Relaxed structures: Ba0.5Pb0.5HfO3/Ba0.5Pb0.5Hf0.5Ti0.5O3 on BaHf0.25Ti0.75O3(001)

Each layer is strained to the substrate's lattice, and an alloy is one ordered cell. In a superlattice, the layers' middles were held while the interfaces relaxed.

Bulk Ba0.5Pb0.5HfO3, strained in its (001) plane, started from a⁻a⁻c⁺ tilts (Ba0.5Pb0.5HfO3), relaxed in r2SCAN:
{"group": "P2_1/m", "cell": {"a": 5.713, "b": 8.476, "c": 5.713, "beta": 90.0}, "sites": [["Ba", "2e", 0.4908, 0.25, 0.0093], ["Hf", "2a", 0, 0, 0], ["Hf", "2d", 0.5, 0, 0.5], ["O", "2e", 0.019, 0.75, 0.0354], ["O", "2e", 0.4642, 0.75, 0.4813], ["O", "4f", 0.2136, 0.0238, 0.2864], ["O", "4f", 0.2868, 0.0001, 0.7869], ["Pb", "2e", 0.019, 0.75, 0.4809]]}

Bulk Ba0.5Pb0.5HfO3, strained in its (001) plane, started from a⁻a⁻c⁻ tilts (Ba0.5Pb0.5HfO3), relaxed in r2SCAN:
{"group": "P2/c", "cell": {"a": 5.713, "b": 5.713, "c": 8.476, "beta": 90.17}, "sites": [["Ba", "2e", 0, 0.4977, 0.25], ["Hf", "2a", 0, 0, 0], ["Hf", "2b", 0.5, 0.5, 0], ["O", "2e", 0, 0.0101, 0.75], ["O", "2f", 0.5, 0.4754, 0.75], ["O", "4g", 0.2076, 0.2927, 0.0043], ["O", "4g", 0.2941, 0.2061, 0.4937], ["Pb", "2f", 0.5, 0.0173, 0.75]]}

Bulk Ba0.5Pb0.5Hf0.5Ti0.5O3, strained in its (001) plane, started from a⁻a⁻c⁻ tilts (Ba0.5Pb0.5Hf0.5Ti0.5O3), relaxed in r2SCAN:
{"group": "P-1", "cell": {"a": 5.713, "b": 5.713, "c": 8.146, "alpha": 90.16, "beta": 90.16, "gamma": 90.0}, "sites": [["Ba", "2i", 0.0025, 0.4975, 0.25], ["Hf", "1a", 0, 0, 0], ["Hf", "1h", 0.5, 0.5, 0.5], ["O", "2i", 0.0157, 0.0061, 0.7439], ["O", "2i", 0.2418, 0.7554, 0.4996], ["O", "2i", 0.2453, 0.2412, 0.4947], ["O", "2i", 0.256, 0.7424, 0.9995], ["O", "2i", 0.2582, 0.2553, 0.0053], ["O", "2i", 0.494, 0.4842, 0.7561], ["Pb", "2i", 0.4827, 0.0173, 0.75], ["Ti", "1b", 0, 0, 0.5], ["Ti", "1e", 0.5, 0.5, 0]]}

A superlattice of the two layers (12 Ba, 19 Hf, 72 O, 12 Pb and 5 Ti atoms), relaxed in r2SCAN:
120
Lattice="5.713 0 0 0 5.713 0 0.0641 -0.1459 49.9431" pbc="T T T"
O 2.966 2.837 2.029
Pb 5.573 3.07 2.091
O 5.71 5.557 2.081
Ba 2.837 5.705 2.073
Ti 5.707 0.041 4.08
O 1.421 1.3 4.093
O 4.321 1.3 4.093
Hf 2.817 2.834 4.098
O 4.373 4.213 4.078
O 1.408 4.264 4.11
Ba 2.853 -0.009 6.128
Pb 5.598 3.023 6.103
O 5.693 5.573 6.06
O 2.974 2.827 6.17
Hf 0.023 -0.023 8.144
O 1.495 1.439 8.14
Ti 2.88 2.833 8.144
O 1.482 4.214 8.102
O 4.265 4.227 8.149
O 4.278 1.452 8.187
O 2.796 2.861 10.13
Ba 2.9 -0.015 10.18
Pb 0.127 2.924 10.18
O 0.064 5.595 10.23
Ti 0.035 -0.035 12.216
O 1.431 1.347 12.214
O 4.369 1.365 12.174
Hf 2.891 2.821 12.216
O 4.352 4.295 12.219
O 1.414 4.277 12.259
O 5.719 0.047 14.203
Pb 5.656 2.718 14.253
O 2.987 2.782 14.303
Ba 2.883 5.658 14.253
O 1.533 4.228 16.237
O 1.495 1.447 16.285
O 4.309 1.445 16.315
Ti 2.905 2.799 16.286
O 4.275 4.226 16.289
Hf 0.047 5.611 16.278
Pb 0.15 2.554 18.329
O 2.831 2.82 18.269
Ba 2.924 5.649 18.31
O 0.081 0.08 18.374
O 4.374 1.386 20.336
Hf 2.953 2.809 20.346
O 1.405 1.431 20.366
O 4.355 4.349 20.362
O 1.462 4.351 20.358
Ti 0.068 5.593 20.373
Ba 2.94 -0.064 22.384
O 0.068 0.088 22.376
Pb 0.2 2.564 22.364
O 2.815 2.804 22.427
O 4.107 1.158 24.523
O 1.205 1.652 24.482
Hf 2.928 2.804 24.532
O 1.723 4.491 24.515
Hf 0.063 5.627 24.518
O 4.529 4.046 24.571
Ba 2.939 -0.078 26.634
O 0.114 0.08 26.63
Pb 0.173 2.639 26.631
O 2.767 2.757 26.643
O 4.606 1.61 28.723
O 4.112 4.457 28.71
O 1.727 1.128 28.794
Hf 2.925 2.779 28.76
O 1.272 3.989 28.816
Hf 0.066 5.62 28.761
O 5.718 -0.003 30.872
Pb 5.686 2.676 30.87
O 3.059 2.76 30.876
Ba 2.906 5.617 30.871
O 1.242 1.584 32.938
Hf 0.064 -0.096 32.992
O 4.105 1.09 33.028
Hf 2.921 2.761 32.992
O 4.6 3.937 33.045
O 1.736 4.431 32.955
O 0.122 -0.102 35.111
Ba 2.934 -0.102 35.111
Pb 0.163 2.754 35.111
O 2.78 2.754 35.111
Hf 0.064 -0.108 37.229
O 4.6 1.572 37.176
Hf 2.921 2.748 37.229
O 4.105 4.419 37.193
O 1.736 1.078 37.266
O 1.242 3.924 37.283
Ba 2.908 -0.115 39.348
O 5.719 -0.115 39.348
O 3.061 2.742 39.348
Pb 5.678 2.742 39.348
Hf 0.065 -0.113 41.449
O 1.259 1.539 41.407
O 1.732 4.395 41.414
O 4.111 1.061 41.502
Hf 2.92 2.734 41.457
O 4.606 3.904 41.487
Ba 2.931 -0.119 43.567
O 2.798 2.745 43.562
Pb 0.136 2.857 43.567
O 0.12 5.457 43.567
O 4.564 1.502 45.611
O 4.117 4.363 45.637
Hf 0.06 -0.121 45.672
O 1.726 1.04 45.714
Hf 2.913 2.717 45.667
O 1.234 3.885 45.713
O 3.069 2.735 47.775
Pb 5.672 2.856 47.786
O 5.727 5.417 47.789
Ba 2.903 5.573 47.784
O 1.312 1.449 49.843
Hf 0.064 -0.131 49.896
O 4.119 1.008 49.894
Hf 2.911 2.692 49.874
O 4.631 3.847 49.928
O 1.731 4.336 49.885
